Relaxed crystal structures

Mn3Pd12Cd (P4/mmm), relaxed in r2SCAN:
{"group": "P4/mmm", "cell": {"a": 3.92, "c": 15.725}, "sites": [["Mn", "1a", 0, 0, 0], ["Mn", "2g", 0, 0, 0.2469], ["Pd", "1c", 0.5, 0.5, 0], ["Pd", "1d", 0.5, 0.5, 0.5], ["Pd", "2h", 0.5, 0.5, 0.246], ["Pd", "4i", 0, 0.5, 0.1232], ["Pd", "4i", 0, 0.5, 0.369], ["Cd", "1b", 0, 0, 0.5]]}

Mn3Os5 (Cmmm), relaxed in r2SCAN:
{"group": "Cmmm", "cell": {"a": 7.524, "b": 7.595, "c": 3.806}, "sites": [["Mn", "2a", 0, 0, 0], ["Mn", "4j", 0, 0.2531, 0.5], ["Os", "2b", 0.5, 0, 0], ["Os", "4e", 0.25, 0.25, 0], ["Os", "4h", 0.2495, 0, 0.5]]}
